Relaxed surfaces of NiMgPt2O6 (R3)

Miller indices refer to the conventional cell with roughly a = 5.2 Å, c = 13.8 Å. A slab's termination, or an adsorbate's site, needn't be the most stable one. Unless it was free, the lattice is the bulk crystal's, which may come from another functional.

A (0001) slab (3 Mg, 3 Ni, 18 O and 6 Pt atoms, net moment 6 μB), relaxed in r2SCAN+U with the first 10 atoms held:
30
Lattice="5.1788 0 0 -2.5894 4.485 0 0 0 27.3965" pbc="T T F"
Ni 0 2.99 11.755
O 1.581 0.033 12.577
O 4.359 1.353 12.577
O 1.827 3.099 12.577
Pt 2.589 1.495 13.577
Pt 0 0 13.828
O 3.408 0.152 14.825
O 1.017 1.458 14.825
O 3.344 2.875 14.825
Mg 0 2.99 15.642
Ni 0 0 7.577
O 1.83 0.049 7.981
O 4.222 1.56 7.981
O 1.717 2.876 7.981
Pt 0 2.99 9.015
Pt 2.589 1.495 9.152
O 0.849 1.624 10.213
O -1.608 2.937 10.213
O 0.758 4.409 10.213
Mg 0 0 11.053
Ni 2.589 1.495 16.323
O -0.809 1.566 17.208
O 1.638 3.002 17.208
O -0.829 4.402 17.208
Pt 0 0 18.269
Pt 0 2.99 18.393
O 0.685 1.45 19.453
Mg 2.589 1.495 19.493
O -1.676 3.167 19.453
O 0.991 4.353 19.453
